Relaxed point defects in Y4Al4O11 (P1)

Each is one defect in a periodic cell, named by the atoms that it adds and removes. Nearby atoms may have rearranged, and its site needn't be the most stable one. Unless it was free, the lattice is the bulk crystal's, which may come from another functional.

One interstitial O atom (Al16O45Y16, charge -3, atomic moments summing to 0.8 μB), loosely relaxed in r2SCAN:
77
Lattice="10.3658 -0.0082 0.0011 5.1541 -5.3199 -7.3733 -5.1737 5.3062 -7.3775" pbc="T T T"
Al 2.598 0.225 -12.911
Al 7.844 0.262 -12.908
O 1.103 -0.88 -12.573
O 6.333 -0.825 -12.626
O 9.898 -2.61 -11.07
O 4.927 -2.309 -11.058
O 3.072 0.128 -11.072
Y 5.313 0.452 -11.084
Y 0.099 0.552 -11.081
Y 2.59 -2.231 -11.04
Y 7.72 -2.126 -11.019
O 8.183 0.176 -11.048
Y 2.719 2.595 -10.793
O 1.089 -0.91 -9.569
O 6.318 -0.806 -9.491
Al 10.387 -2.468 -9.239
Al 5.239 -2.382 -9.197
Al 2.551 0.173 -9.199
Al 7.843 0.27 -9.213
Al 5.273 2.93 -9.211
Al 0.071 2.998 -9.188
O 4.019 1.439 -8.983
O 3.699 -1.268 -8.89
O 8.882 -1.306 -8.917
O -1.01 1.372 -8.937
O -1.586 3.959 -8.883
O 3.772 4.071 -8.944
O 4.202 -3.877 -8.807
O 9.221 -3.92 -8.81
O 12.639 -4.954 -7.375
O 7.311 -4.906 -7.35
Y 2.695 -2.731 -7.404
O 5.643 -2.288 -7.404
O 10.815 -2.319 -7.365
Y 10.269 -0.027 -7.368
Y 5.231 0.054 -7.447
O 2.119 0.393 -7.4
O 7.471 0.382 -7.412
Y 2.647 2.691 -7.399
O 5.649 2.988 -7.382
Y 10.391 -5.255 -7.297
Y 7.847 -2.635 -7.314
Y -2.458 2.587 -7.317
O 0.448 3.059 -7.332
O 3.593 -1.331 -5.87
O -0.976 1.417 -5.91
O 4.105 1.356 -5.927
O -1.452 4.058 -5.86
O 4.157 -3.938 -5.811
O 9.276 -3.905 -5.789
O 8.922 -1.244 -5.838
O 3.748 4.033 -5.84
O 6.053 -0.701 -5.587
Al 2.625 0.252 -5.573
Al 10.403 -2.373 -5.508
Al 5.2 -2.334 -5.549
Al 0.059 2.94 -5.538
Al 5.209 2.874 -5.518
Al 7.795 0.156 -5.256
O 6.692 -3.493 -5.204
O 11.918 -3.516 -5.243
O 1.096 -0.813 -5.208
O 1.592 1.845 -5.194
O 6.712 1.791 -5.212
O 10.158 -2.542 -3.666
O 4.79 -2.377 -3.686
Y 2.523 -2.103 -3.665
O 7.278 -0.774 -3.697
O 3.01 0.154 -3.674
Y 5.28 0.35 -3.74
Y 0.234 0.644 -3.663
O 8.547 0.984 -3.644
O 1.117 -0.801 -2.131
Al 7.772 0.154 -2.095
O 5.984 -0.575 -1.831
Al 2.655 0.24 -1.787
Y 10.302 -0.01 -0.009

Y in place of one Al atom (Al15O44Y17, charge -2, atomic moments summing to 1.6 μB), loosely relaxed in r2SCAN:
76
Lattice="10.3658 -0.0082 0.0011 5.1541 -5.3199 -7.3733 -5.1737 5.3062 -7.3775" pbc="T T T"
Al 2.652 0.265 -12.913
Al 7.798 0.274 -12.901
O 1.163 -0.875 -12.633
O 6.314 -0.818 -12.476
Y 0.058 0.428 -11.196
O 4.785 -2.514 -11.053
O 9.955 -2.465 -11.07
O 3.063 0.172 -11.081
Y 2.565 -2.095 -10.992
Y 7.728 -2.095 -11.019
O 8.185 0.197 -11.015
Y 5.281 0.554 -11.032
O 1.12 -0.896 -9.57
O 6.277 -0.854 -9.527
Al 2.494 0.441 -9.274
Al 5.215 -2.407 -9.223
Al 10.403 -2.404 -9.222
Y 0.258 2.72 -9.239
Al 5.251 2.911 -9.211
Al 7.755 0.198 -9.147
O 4.152 -3.941 -8.905
O 9.314 -3.935 -8.909
O 3.704 -1.317 -8.932
O 8.849 -1.338 -8.909
O 4.197 1.359 -8.931
O 3.762 4.053 -8.875
O -1.579 4.069 -8.811
O 9.098 1.269 -8.711
O 7.359 -4.878 -7.373
O 12.534 -4.904 -7.378
Y 7.858 -2.652 -7.353
Y 2.683 -2.642 -7.393
O 5.646 -2.294 -7.392
O 10.838 -2.286 -7.386
Y 0.075 0.013 -7.405
Y 5.061 -0.046 -7.401
O 5.637 3.02 -7.361
O 2.323 0.322 -7.322
O 7.25 0.324 -7.32
Y -2.499 2.627 -7.329
Y 2.799 2.611 -7.325
O 0.647 3.144 -7.157
O 4.128 -3.975 -5.949
O 9.336 -3.929 -5.857
O 3.733 -1.281 -5.898
O 8.906 -1.282 -5.872
O -1.007 1.373 -5.865
O -1.43 4.048 -5.855
O 4.197 1.359 -5.808
O 3.75 4.059 -5.808
Al 5.202 -2.414 -5.561
Al 10.416 -2.381 -5.545
Al 2.67 0.239 -5.487
Al 7.82 0.244 -5.523
Al 5.253 2.919 -5.52
Al 0.081 2.952 -5.471
O 6.734 -3.503 -5.252
O 11.921 -3.481 -5.2
O 1.141 -0.843 -5.206
O 6.771 1.824 -5.163
O 6.308 -0.878 -5.149
O 1.597 1.794 -5.122
O 4.607 -2.622 -3.872
O 10.016 -2.474 -3.695
Y 7.805 -2.146 -3.707
O 3.08 0.126 -3.663
O 8.291 0.18 -3.695
Y 0.127 0.542 -3.71
Y 5.314 0.581 -3.694
Y 2.516 -2.144 -3.608
O 6.351 -0.612 -2.192
O 1.095 -0.788 -2.144
Al 7.875 0.29 -1.852
Al 2.639 0.275 -1.83
Y 0.009 0 -0.028
Y 5.177 -0.01 -0.025

Y in place of one Al atom (Al15O44Y17, charge -4), loosely relaxed in r2SCAN:
76
Lattice="10.3658 -0.0082 0.0011 5.1541 -5.3199 -7.3733 -5.1737 5.3062 -7.3775" pbc="T T T"
Al 2.653 0.262 -12.912
Al 7.788 0.275 -12.911
O 1.169 -0.884 -12.643
O 6.313 -0.818 -12.454
Y 0.013 0.411 -11.232
O 4.831 -2.552 -11.063
O 9.941 -2.469 -11.074
O 3.067 0.196 -11.08
Y 7.721 -2.08 -11.031
O 8.143 0.228 -11.003
Y 5.271 0.57 -11.003
Y 2.605 -2.059 -10.937
O 1.144 -0.942 -9.591
O 6.288 -0.871 -9.527
Al 2.161 0.797 -9.444
Al 5.265 -2.476 -9.216
Al 10.404 -2.394 -9.233
Y 0.293 2.673 -9.238
Al 5.258 2.907 -9.206
Al 7.743 0.203 -9.117
O 4.256 1.36 -8.955
O 4.209 -4.013 -8.916
O 9.324 -3.932 -8.914
O 3.778 -1.465 -8.935
O 8.853 -1.328 -8.928
O -1.569 4.064 -8.805
O 3.791 4.051 -8.841
O 9.052 1.296 -8.674
Y 4.969 -0.089 -7.462
Y 0.164 0.058 -7.455
O 7.375 -4.886 -7.385
O 12.53 -4.893 -7.378
Y 2.676 -2.626 -7.411
O 5.689 -2.32 -7.384
O 10.834 -2.285 -7.395
Y 2.785 2.529 -7.352
O 5.655 3.024 -7.351
Y 5.21 5.273 -7.387
Y 7.884 -2.658 -7.349
O 2.427 0.223 -7.273
O 7.199 0.316 -7.307
Y -2.489 2.619 -7.307
O 0.652 3.186 -7.142
O 4.12 -3.985 -5.968
O 9.343 -3.931 -5.863
O 3.764 -1.328 -5.877
O 8.905 -1.287 -5.875
O -0.992 1.361 -5.871
O 4.242 1.332 -5.79
O -1.426 4.048 -5.835
O 3.739 4.052 -5.791
Al 5.219 -2.434 -5.559
Al 10.423 -2.369 -5.552
Al 2.707 0.207 -5.47
Al 7.823 0.233 -5.531
Al 0.087 2.946 -5.476
Al 5.262 2.905 -5.518
O 6.742 -3.515 -5.298
O 11.916 -3.483 -5.204
O 1.168 -0.863 -5.192
O 6.32 -0.894 -5.121
O 1.619 1.774 -5.136
O 6.797 1.831 -5.136
O 4.609 -2.653 -3.878
O 10.02 -2.459 -3.705
Y 7.791 -2.158 -3.731
O 3.113 0.097 -3.659
O 8.309 0.164 -3.696
Y 0.131 0.511 -3.724
Y 5.354 0.588 -3.691
Y 2.536 -2.185 -3.593
O 1.114 -0.796 -2.15
O 6.351 -0.612 -2.177
Al 2.655 0.26 -1.837
Al 7.897 0.258 -1.847
Y 5.182 -0.022 -0.036

Y in place of one Al atom (Al15O44Y17, charge -1, atomic moments summing to 0.8 μB), loosely relaxed in r2SCAN:
76
Lattice="10.3658 -0.0082 0.0011 5.1541 -5.3199 -7.3733 -5.1737 5.3062 -7.3775" pbc="T T T"
Al 2.654 0.261 -12.909
Al 7.801 0.267 -12.905
O 1.17 -0.873 -12.625
O 6.317 -0.827 -12.497
Y 0.039 0.426 -11.211
O 9.965 -2.457 -11.069
O 3.079 0.171 -11.081
O 4.776 -2.496 -11.045
Y 2.555 -2.085 -10.998
Y 7.731 -2.11 -11.009
O 8.182 0.182 -11.017
Y 5.3 0.535 -11.029
O 6.285 -0.852 -9.512
O 1.091 -0.826 -9.539
Al 2.56 0.4 -9.27
Y 0.224 2.766 -9.253
Al 5.201 -2.389 -9.218
Al 10.408 -2.401 -9.22
Al 7.784 0.196 -9.155
Al 5.26 2.912 -9.206
O 4.136 -3.925 -8.906
O 9.327 -3.95 -8.914
O 8.848 -1.356 -8.892
O 3.683 -1.28 -8.917
O 4.206 1.361 -8.911
O 3.775 4.055 -8.881
O -1.577 4.059 -8.816
O -1.159 1.22 -8.734
O 7.367 -4.885 -7.371
O 12.533 -4.926 -7.386
Y 2.684 -2.659 -7.396
Y 7.846 -2.669 -7.352
O 5.636 -2.29 -7.393
O 10.833 -2.307 -7.376
Y 5.112 -0.027 -7.388
O 2.196 0.421 -7.362
O 5.653 3.02 -7.361
Y 0 5.297 -7.382
Y 10.366 -0.075 -7.324
O 7.305 0.332 -7.323
Y -2.493 2.623 -7.322
Y 2.81 2.658 -7.324
O 0.633 3.092 -7.174
O 4.124 -3.966 -5.949
O 9.335 -3.94 -5.851
O 8.911 -1.297 -5.858
O 3.709 -1.248 -5.935
O -1.427 4.041 -5.859
O -1.011 1.363 -5.848
O 4.18 1.372 -5.825
O 3.767 4.072 -5.812
Al 5.194 -2.402 -5.572
Al 10.417 -2.414 -5.532
Al 7.817 0.244 -5.504
Al 2.646 0.265 -5.511
Al 0.081 2.943 -5.469
Al 5.257 2.928 -5.522
O 6.73 -3.499 -5.238
O 11.924 -3.491 -5.202
O 6.304 -0.871 -5.166
O 1.126 -0.843 -5.217
O 6.765 1.82 -5.166
O 1.586 1.801 -5.102
O 4.608 -2.596 -3.88
O 10.021 -2.495 -3.687
Y 7.817 -2.168 -3.698
O 3.072 0.135 -3.675
O 8.292 0.16 -3.693
Y 0.128 0.553 -3.695
Y 5.3 0.586 -3.704
Y 2.501 -2.118 -3.637
O 6.367 -0.638 -2.219
O 1.103 -0.792 -2.149
Al 7.879 0.281 -1.857
Al 2.642 0.275 -1.833
Y 0.019 0.012 -0.035

Y in place of one Al atom (Al15O44Y17, charge -3, atomic moments summing to 0.8 μB), loosely relaxed in r2SCAN:
76
Lattice="10.3658 -0.0082 0.0011 5.1541 -5.3199 -7.3733 -5.1737 5.3062 -7.3775" pbc="T T T"
Al 2.661 0.258 -12.916
Al 7.797 0.272 -12.907
O 1.184 -0.888 -12.64
O 6.321 -0.83 -12.475
Y 0.039 0.416 -11.227
O 4.805 -2.541 -11.055
O 9.957 -2.467 -11.07
O 3.077 0.198 -11.081
Y 7.729 -2.092 -11.019
O 8.16 0.213 -11.009
Y 5.293 0.559 -11.019
Y 2.585 -2.064 -10.95
O 1.132 -0.901 -9.57
O 6.287 -0.868 -9.528
Al 2.349 0.641 -9.344
Y 0.281 2.701 -9.255
Al 5.242 -2.445 -9.221
Al 10.409 -2.398 -9.225
Al 5.26 2.906 -9.21
Al 7.753 0.196 -9.133
O 4.23 1.35 -8.955
O 4.185 -3.981 -8.909
O 9.325 -3.937 -8.914
O 3.747 -1.404 -8.931
O 8.851 -1.339 -8.915
O -1.577 4.06 -8.807
O 3.803 4.064 -8.845
O 9.091 1.271 -8.69
O 7.383 -4.895 -7.383
O 12.532 -4.916 -7.378
Y 2.683 -2.649 -7.416
O 5.676 -2.31 -7.393
O 10.84 -2.286 -7.39
Y 5.021 -0.068 -7.444
Y 0.097 0.02 -7.41
O 5.653 3.013 -7.355
Y 0.004 5.26 -7.419
Y 7.875 -2.665 -7.346
O 2.345 0.327 -7.333
O 7.232 0.319 -7.311
Y -2.488 2.615 -7.315
Y 2.809 2.616 -7.323
O 0.647 3.118 -7.148
O 4.119 -3.975 -5.971
O 9.348 -3.94 -5.867
O 3.737 -1.292 -5.92
O 8.915 -1.288 -5.88
O -1.002 1.355 -5.856
O 4.221 1.346 -5.805
O -1.418 4.04 -5.843
O 3.767 4.07 -5.792
Al 5.21 -2.42 -5.575
Al 10.42 -2.384 -5.547
Al 2.685 0.232 -5.493
Al 7.819 0.218 -5.514
Al 0.089 2.934 -5.466
Al 5.269 2.91 -5.516
O 6.732 -3.523 -5.293
O 11.922 -3.485 -5.206
O 1.154 -0.85 -5.211
O 6.311 -0.896 -5.135
O 1.612 1.78 -5.114
O 6.789 1.821 -5.143
O 4.601 -2.631 -3.895
O 10.021 -2.473 -3.7
Y 7.775 -2.216 -3.678
O 3.105 0.106 -3.669
O 8.292 0.144 -3.688
Y 0.12 0.517 -3.714
Y 5.341 0.58 -3.694
Y 2.53 -2.164 -3.606
O 1.115 -0.798 -2.152
O 6.338 -0.6 -2.171
Al 2.653 0.265 -1.841
Al 7.895 0.262 -1.849
Y 0.03 -0.009 -0.02

Y in place of one O atom (Al16O43Y17, charge +1), loosely relaxed in r2SCAN:
76
Lattice="10.3658 -0.0082 0.0011 5.1541 -5.3199 -7.3733 -5.1737 5.3062 -7.3775" pbc="T T T"
Al 2.578 0.306 -12.931
Al 7.777 0.266 -12.935
O 1.156 -0.846 -12.57
O 6.311 -0.844 -12.582
O 4.833 -2.484 -11.089
Y 2.628 -1.918 -11.109
O 3.055 0.331 -11.056
Y -0.012 0.435 -11.121
O 10.009 -2.487 -11.037
Y 7.739 -2.143 -11.02
O 8.146 0.152 -11.049
Y 5.335 0.49 -11.029
O 6.336 -0.881 -9.476
O 1.122 -0.751 -9.546
Al -0.205 2.849 -9.472
Al 5.206 -2.411 -9.238
Al 10.41 -2.35 -9.237
Al 2.68 0.294 -9.192
Al 7.813 0.254 -9.196
Al 5.371 2.789 -9.15
O 3.715 -1.281 -8.966
O 4.09 -3.904 -8.949
O 9.245 -3.861 -8.916
O 8.915 -1.253 -8.911
O -1.07 1.354 -8.878
O -1.516 4.029 -8.9
O 4.291 1.249 -8.842
O 4.006 3.868 -8.779
Y 1.97 4.026 -8.694
O 7.39 -4.89 -7.383
O 12.443 -4.77 -7.392
Y 7.821 -2.59 -7.424
O 5.592 -2.339 -7.388
O 10.822 -2.283 -7.398
Y 0.016 0.021 -7.374
O 0.513 3.111 -7.385
Y 10.159 -5.17 -7.333
Y 2.696 -2.532 -7.295
Y 5.249 -0.103 -7.338
O 2.264 0.248 -7.331
O 7.427 0.349 -7.339
Y -2.425 2.629 -7.314
O 5.75 2.935 -7.277
Y 3.033 2.367 -7.13
O 4.086 -3.988 -5.949
O 9.215 -3.835 -5.827
O 3.736 -1.277 -5.824
O 8.917 -1.266 -5.83
O 4.268 1.267 -5.752
O -0.977 1.376 -5.828
O 3.774 4.023 -5.801
O -1.44 4.09 -5.829
Al 0.127 2.943 -5.551
Al 5.144 -2.463 -5.531
Al 10.404 -2.388 -5.539
Al 2.64 0.188 -5.454
Al 7.831 0.247 -5.477
Al 5.348 2.905 -5.453
O 6.608 -3.558 -5.214
O 11.875 -3.505 -5.214
O 6.316 -0.924 -5.232
O 1.11 -0.848 -5.207
O 1.642 1.806 -5.226
O 6.834 1.806 -5.115
Y 7.832 -2.344 -3.878
O 4.487 -2.673 -3.809
O 10.081 -2.532 -3.659
O 3.026 0.147 -3.659
Y 5.258 0.412 -3.708
Y 0.05 0.514 -3.655
Y 2.37 -2.127 -3.649
O 8.176 0.069 -3.604
O 1.14 -0.818 -2.13
Al 7.561 1.095 -2.109
Al 2.614 0.284 -1.85
Y 10.348 -0.02 -0.075

Y in place of one O atom (Al16O43Y17, charge +3), loosely relaxed in r2SCAN:
76
Lattice="10.3658 -0.0082 0.0011 5.1541 -5.3199 -7.3733 -5.1737 5.3062 -7.3775" pbc="T T T"
Y 5.165 -0.024 -14.734
Al 2.658 0.274 -12.925
Al 7.75 0.322 -12.866
O 1.066 -0.823 -12.746
O 6.272 -0.804 -12.595
O 4.767 -2.481 -11.1
O 10.043 -2.465 -11.067
Y 2.54 -2.123 -11.097
Y 7.797 -2.073 -11.081
O 2.956 0.196 -11.098
O 8.268 0.243 -11.094
Y 0.138 0.509 -11.093
Y 5.208 0.577 -11.147
O 1.17 -0.86 -9.555
O 6.324 -0.685 -9.648
Al 5.25 -2.108 -9.432
Al 10.469 -2.363 -9.259
Al 2.648 0.226 -9.241
Al 7.837 0.314 -9.247
Al 5.278 2.765 -9.243
Al 0.047 2.919 -9.196
O 9.377 -3.902 -8.959
O 8.946 -1.219 -9.009
O 4.147 1.281 -8.961
O 3.575 3.825 -8.984
O 3.722 -1.292 -8.927
O -1.068 1.417 -8.887
O -1.452 4.014 -8.869
O 4.146 -4.005 -8.82
O 12.606 -4.952 -7.365
O 7.634 -4.819 -7.383
Y 5.815 -3.738 -7.4
Y 8.265 -2.477 -7.372
O 10.735 -2.228 -7.372
Y 0.011 0.118 -7.384
O 2.237 0.275 -7.356
O 7.432 0.339 -7.378
Y 2.596 2.459 -7.356
O 5.564 2.783 -7.373
O 0.468 3.001 -7.365
Y 4.6 4.734 -7.418
Y 2.629 -2.561 -7.341
Y 5.219 0.045 -7.345
Y -2.5 2.657 -7.34
O 4.165 -3.917 -5.939
O 9.372 -3.887 -5.789
O 3.728 -1.264 -5.79
O 8.955 -1.202 -5.753
O 4.15 1.312 -5.758
O -1.032 1.41 -5.842
O -1.447 4.061 -5.847
O 3.605 3.895 -5.748
Al 10.456 -2.32 -5.468
Al 2.64 0.252 -5.452
Al 7.847 0.301 -5.488
Al 5.247 2.835 -5.496
Al 0.052 2.937 -5.529
O 6.688 -3.413 -5.289
Al 5.203 -2.178 -5.294
O 11.944 -3.436 -5.222
O 1.159 -0.826 -5.154
O 1.563 1.822 -5.19
O 6.765 1.821 -5.208
O 6.33 -0.777 -5.126
O 10.035 -2.449 -3.661
O 4.772 -2.511 -3.619
Y 2.53 -2.132 -3.596
Y 7.781 -2.085 -3.623
O 2.997 0.182 -3.602
O 8.25 0.217 -3.636
Y 0.108 0.541 -3.64
Y 5.252 0.571 -3.647
O 6.269 -0.796 -2.14
O 1.076 -0.749 -1.97
Al 7.709 0.384 -1.877
Al 2.74 0.212 -1.797

Y in place of one O atom (Al16O43Y17, charge +5), loosely relaxed in r2SCAN:
76
Lattice="10.3658 -0.0082 0.0011 5.1541 -5.3199 -7.3733 -5.1737 5.3062 -7.3775" pbc="T T T"
Al 2.581 0.235 -12.964
Al 7.822 0.251 -12.926
O 1.141 -0.89 -12.691
O 6.306 -0.834 -12.714
Y 2.604 -2.046 -11.252
Y -0.032 0.334 -11.153
O 4.887 -2.399 -11.05
O 9.972 -2.409 -11.102
O 3.029 0.213 -11.052
Y 7.684 -2.171 -11.014
O 8.107 0.118 -11.031
Y 5.403 0.39 -11.018
O -0.543 2.6 -10.993
O 1.124 -0.83 -9.566
O 6.326 -0.873 -9.426
Al 10.433 -2.4 -9.24
Al 2.678 0.082 -9.178
Al -0.236 2.639 -9.197
Al 5.24 2.853 -9.183
Al 5.276 -2.351 -9.136
Al 7.817 0.159 -9.135
O 3.614 3.787 -9.052
O 4.082 1.303 -8.973
O -1.483 3.959 -8.974
O 8.894 -1.382 -8.906
O 4.379 -3.884 -8.837
O 3.735 -1.342 -8.843
O -1.094 1.211 -8.753
O 12.466 -4.826 -7.741
O 0.587 3.242 -7.624
Y 5.2 -5.299 -7.384
O 7.511 -4.854 -7.397
O 10.779 -2.373 -7.379
Y 5.218 0.078 -7.424
O 2.196 0.291 -7.388
O 5.569 2.947 -7.382
Y 7.795 -2.536 -7.324
Y 10.305 -0.103 -7.272
Y 2.762 2.549 -7.304
Y 7.799 2.543 -7.309
Y 10.244 -5.159 -7.174
O 5.663 -2.148 -7.208
O 7.426 0.186 -7.216
Y 2.697 -2.412 -7.056
O 4.075 -3.916 -5.898
O -1.442 4.04 -5.876
O 3.744 4.102 -5.923
O -1.028 1.416 -5.822
O 4.096 1.411 -5.829
O 9.229 -3.862 -5.677
O 8.937 -1.298 -5.636
O 3.864 -1.123 -5.641
Al 0.069 2.943 -5.556
Al 5.212 2.963 -5.568
Al 10.464 -2.423 -5.513
Al 2.57 0.282 -5.524
Al 5.24 -2.401 -5.367
O 11.926 -3.559 -5.31
O 1.178 -0.904 -5.28
Al 7.842 0.227 -5.328
O 1.539 1.841 -5.313
O 6.627 -3.623 -5.215
O 6.677 1.76 -5.241
O 6.461 -0.992 -4.584
Y 8.123 -2.753 -3.876
Y 4.99 0.643 -3.945
O 2.83 0.274 -3.667
O 10.309 -2.602 -3.644
Y 2.43 -2.134 -3.586
Y 0.188 0.58 -3.638
O 8.295 0.459 -3.509
Y 6.887 -0.891 -2.17
O 1.093 -0.823 -2.049
Al 7.922 1.33 -1.936
Al 2.687 0.26 -1.815
O 4.452 1.185 -1.731

Y in place of one O atom (Al16O43Y17, charge -1), loosely relaxed in r2SCAN:
76
Lattice="10.3658 -0.0082 0.0011 5.1541 -5.3199 -7.3733 -5.1737 5.3062 -7.3775" pbc="T T T"
Al 7.793 0.242 -12.955
Al 2.577 0.33 -12.856
O 6.297 -0.859 -12.619
O 1.139 -0.81 -12.494
O 4.852 -2.482 -11.084
Y 7.759 -2.114 -11.052
O 8.152 0.156 -11.071
Y 5.316 0.513 -11.062
O 10.017 -2.518 -11.005
Y 2.62 -1.988 -11.018
O 3.071 0.287 -11.02
Y 0.049 0.554 -11.032
O 6.33 -0.87 -9.511
O 1.134 -0.787 -9.512
Al -0.394 2.991 -9.475
Al 5.241 -2.406 -9.236
Al 10.395 -2.365 -9.212
Al 7.794 0.253 -9.212
Al 2.684 0.371 -9.195
Al 5.349 2.861 -9.194
O 4.134 -3.896 -8.933
O 9.256 -3.908 -8.9
O 3.73 -1.301 -8.948
O 8.896 -1.267 -8.921
O 4.383 1.249 -8.888
O -1.127 1.35 -8.936
O -1.798 3.974 -8.942
O 3.955 3.968 -8.85
Y 1.807 3.604 -8.535
O 12.492 -4.906 -7.421
Y 2.679 -2.637 -7.375
Y 7.865 -2.618 -7.391
O 5.653 -2.333 -7.379
O 10.821 -2.259 -7.408
Y 0.099 0.104 -7.433
O 7.392 0.37 -7.356
O 0.062 3.058 -7.359
Y 10.167 -5.284 -7.348
O 7.355 -4.881 -7.349
Y 5.229 -0.126 -7.334
O 2.352 0.263 -7.318
Y -2.404 2.638 -7.274
O 5.707 2.983 -7.268
Y 3.268 2.363 -7.132
O 4.102 -3.983 -5.962
O 3.737 -1.307 -5.896
O 8.902 -1.274 -5.876
O -0.959 1.351 -5.859
O 9.231 -3.849 -5.834
O 4.345 1.232 -5.679
O 3.799 4.023 -5.74
O -1.505 4.103 -5.721
Al 10.383 -2.383 -5.579
Al 5.15 -2.447 -5.525
Al 2.685 0.179 -5.483
Al 7.872 0.28 -5.522
Al 0.078 2.944 -5.544
Al 5.388 2.94 -5.396
O 11.877 -3.516 -5.269
O 1.119 -0.839 -5.253
O 1.653 1.827 -5.274
O 6.324 -0.869 -5.186
O 6.635 -3.493 -5.136
O 6.875 1.857 -5.133
O 4.424 -2.599 -3.83
Y 7.827 -2.093 -3.771
O 8.411 0.21 -3.772
O 10.09 -2.512 -3.7
Y 2.301 -2.112 -3.671
O 3 0.151 -3.676
Y 0.169 0.577 -3.732
Y 5.302 0.439 -3.602
O 1.058 -0.751 -2.155
Al 7.76 0.635 -2.092
Al 2.565 0.302 -1.854
Y 10.335 -0.023 -0.071

Y in place of one O atom (Al16O43Y17, charge -3), loosely relaxed in r2SCAN:
76
Lattice="10.3658 -0.0082 0.0011 5.1541 -5.3199 -7.3733 -5.1737 5.3062 -7.3775" pbc="T T T"
Al 2.593 0.26 -12.958
Al 7.798 0.21 -12.872
O 1.048 -0.908 -12.581
O 6.25 -0.813 -12.638
O 4.593 -2.382 -11.167
Y 5.194 0.599 -11.24
Y 2.426 -2.064 -11.065
O 2.965 0.235 -11.129
O 8.22 0.237 -11.085
Y 0.054 0.559 -11.127
O 10.004 -2.559 -11.019
Y 7.679 -2.278 -10.664
O 6.213 -0.518 -9.701
O 1.06 -0.73 -9.579
Al 5.081 -1.963 -9.5
Al 2.578 0.317 -9.26
Al 7.791 0.383 -9.28
Al 5.24 2.772 -9.252
Al 10.538 -2.359 -9.21
Al 0.078 2.914 -9.223
O 3.47 -1.259 -9.096
O 8.979 -1.159 -9.024
O 9.562 -3.973 -8.85
O 4.118 1.296 -8.918
O -1.049 1.451 -8.944
O 3.664 3.869 -8.919
O -1.394 4.039 -8.917
O 4.113 -4.15 -8.791
Y 6.133 -3.386 -7.748
Y 2.886 -2.702 -7.397
Y 8.35 -2.477 -7.385
Y -0.028 0.148 -7.412
O 7.494 0.4 -7.386
Y -2.535 2.754 -7.377
O 5.591 2.803 -7.362
O 0.509 2.956 -7.375
O 12.55 -4.989 -7.346
O 10.778 -2.1 -7.337
Y 5.313 -0.088 -7.333
O 2.173 0.382 -7.345
Y 2.715 2.551 -7.322
Y 5.044 4.943 -7.343
Y 0.039 5.243 -7.34
O -2.98 5.277 -7.345
O 9.338 -3.949 -5.881
O -1.044 1.431 -5.858
O -1.425 4.054 -5.88
O 4.162 -4.02 -5.849
O 4.135 1.299 -5.797
O 3.689 3.939 -5.82
O 3.621 -1.279 -5.712
O 8.947 -1.171 -5.664
Al 5.215 -2.262 -5.484
Al 10.478 -2.265 -5.481
Al 7.859 0.322 -5.466
Al 5.169 2.812 -5.464
Al 0.051 2.927 -5.519
Al 2.615 0.275 -5.446
O 6.696 -3.512 -5.214
O 11.914 -3.449 -5.22
O 6.738 1.804 -5.194
O 1.131 -0.784 -5.075
O 6.327 -0.767 -5.09
O 1.541 1.837 -5.114
O 4.827 -2.462 -3.681
O 9.939 -2.531 -3.699
Y 7.737 -2.1 -3.686
Y 2.565 -2.091 -3.639
O 3.081 0.204 -3.605
O 8.213 0.219 -3.602
Y 5.298 0.538 -3.592
Y 0.116 0.631 -3.511
O 1.111 -0.988 -2.155
O 6.334 -0.856 -2.122
Al 7.838 0.197 -1.788
Al 2.675 0.307 -1.777

Y in place of one O atom (Al16O43Y17, charge +2, atomic moments summing to 0.9 μB), loosely relaxed in r2SCAN:
76
Lattice="10.3658 -0.0082 0.0011 5.1541 -5.3199 -7.3733 -5.1737 5.3062 -7.3775" pbc="T T T"
Y 4.875 0.028 -14.662
Al 2.556 0.391 -12.953
Al 7.719 0.222 -12.818
O 1.029 -0.74 -12.669
O 6.227 -0.963 -12.365
Y 2.415 -1.664 -11.25
O 10.075 -2.518 -11.051
Y -0.029 0.552 -11.084
Y 7.765 -2.171 -11.019
O 8.173 0.149 -11.014
O 2.969 0.463 -11.034
Y 5.288 0.548 -10.978
O 6.298 -0.917 -9.512
O 1.092 -0.756 -9.548
Al 0.04 2.969 -9.281
Al 5.191 -2.448 -9.235
Al 10.38 -2.382 -9.236
Al 2.674 0.241 -9.158
Al 7.811 0.229 -9.2
Al 5.353 2.79 -9.117
O 9.303 -3.925 -8.979
O 3.691 -1.308 -8.966
O 8.895 -1.301 -8.934
O 4.209 1.268 -8.855
O -1.008 1.372 -8.918
O -1.508 3.994 -8.875
O 4.06 -4.026 -8.809
O 3.984 3.802 -8.631
O 7.448 -4.864 -7.395
Y 7.8 -2.572 -7.417
O 5.573 -2.345 -7.401
O 10.857 -2.343 -7.436
Y 5.215 -0.07 -7.369
Y 10.365 -0.053 -7.409
O 2.216 0.312 -7.363
O 7.424 0.3 -7.378
O 0.562 3.181 -7.365
Y 5.237 5.242 -7.353
Y 2.696 -2.693 -7.327
Y -2.407 2.576 -7.342
O 5.799 2.9 -7.265
Y 2.766 2.463 -7.203
O 12.227 -4.82 -7.097
O 4.063 -3.997 -5.861
O 3.734 -1.298 -5.863
O 8.949 -1.297 -5.902
O -0.984 1.355 -5.937
O 9.241 -3.853 -5.782
O 4.198 1.291 -5.79
O 3.688 3.966 -5.785
O -1.497 4.082 -5.788
Al 5.164 -2.421 -5.543
Al 10.426 -2.417 -5.523
Al 2.653 0.17 -5.516
Al 7.867 0.208 -5.536
Al 0.047 2.874 -5.487
Al 5.269 2.86 -5.506
O 6.633 -3.493 -5.285
O 1.17 -0.922 -5.272
O 6.336 -0.888 -5.246
O 1.56 1.76 -5.165
O 6.857 1.776 -5.098
O 11.853 -3.531 -5.047
Y 7.812 -2.35 -3.833
O 4.705 -2.55 -3.729
O 8.365 -0.035 -3.694
O 2.983 0.112 -3.678
Y 0.274 0.353 -3.713
Y 5.236 0.43 -3.733
O 10.039 -2.451 -3.622
Y 2.519 -2.197 -3.589
O -0.676 2.524 -3.642
Al 8.137 1.477 -2.799
O 1.17 -0.871 -2.071
Al 2.649 0.242 -1.843
Y 7.38 -0.534 -1.462
